Relaxed crystal structures

Mg5CdS6 (C2/m), relaxed in r2SCAN+rVV10:
{"group": "C2/m", "cell": {"a": 6.417, "b": 11.11, "c": 6.415, "beta": 109.52}, "sites": [["Mg", "2a", 0, 0, 0], ["Mg", "4g", 0, 0.335, 0], ["Mg", "4h", 0, 0.1674, 0.5], ["Cd", "2d", 0, 0.5, 0.5], ["S", "4i", 0.244, 0, 0.756], ["S", "8j", 0.2448, 0.1704, 0.2466]]}

MgCdS2 (R-3m), relaxed in r2SCAN+rVV10:
{"group": "R-3m", "cell": {"a": 3.76, "c": 18.439}, "sites": [["Mg", "3a", 0, 0, 0], ["Cd", "3b", 0, 0, 0.5], ["S", "6c", 0, 0, 0.2541]]}

Mg2HgCdS4 (I-42m), relaxed in r2SCAN+rVV10:
{"group": "I-42m", "cell": {"a": 5.778, "c": 11.423}, "sites": [["Mg", "4d", 0, 0.5, 0.25], ["Hg", "2a", 0, 0, 0], ["Cd", "2b", 0, 0, 0.5], ["S", "8i", 0.248, 0.248, 0.3674]]}

Mg2SeS (R-3m), relaxed in HSEsol:
{"group": "R-3m", "cell": {"a": 3.745, "c": 18.357}, "sites": [["S", "3a", 0, 0, 0], ["Se", "3b", 0, 0, 0.5], ["Mg", "6c", 0, 0, 0.2532]]}

CaMgS2 (R-3m), relaxed in r2SCAN+rVV10:
{"group": "R-3m", "cell": {"a": 3.843, "c": 18.819}, "sites": [["Ca", "3a", 0, 0, 0], ["Mg", "3b", 0, 0, 0.5], ["S", "6c", 0, 0, 0.2431]]}

Mg2ZnSeS2 (Cmc21), relaxed in r2SCAN+rVV10:
{"group": "Cmc2_1", "cell": {"a": 11.95, "b": 6.948, "c": 6.513}, "sites": [["Mg", "8b", 0.1707, 0.1625, 0], ["Zn", "4a", 0, 0.3253, 0.4844], ["Se", "4a", 0, 0.3421, 0.8606], ["S", "8b", 0.1629, 0.1692, 0.3757]]}

Mg2HgCdS4 (I-4), relaxed in r2SCAN+rVV10:
{"group": "I-4", "cell": {"a": 5.747, "c": 11.536}, "sites": [["Mg", "2a", 0, 0, 0], ["Mg", "2c", 0, 0.5, 0.25], ["Hg", "2b", 0, 0, 0.5], ["Cd", "2d", 0, 0.5, 0.75], ["S", "8g", 0.2333, 0.2478, 0.126]]}
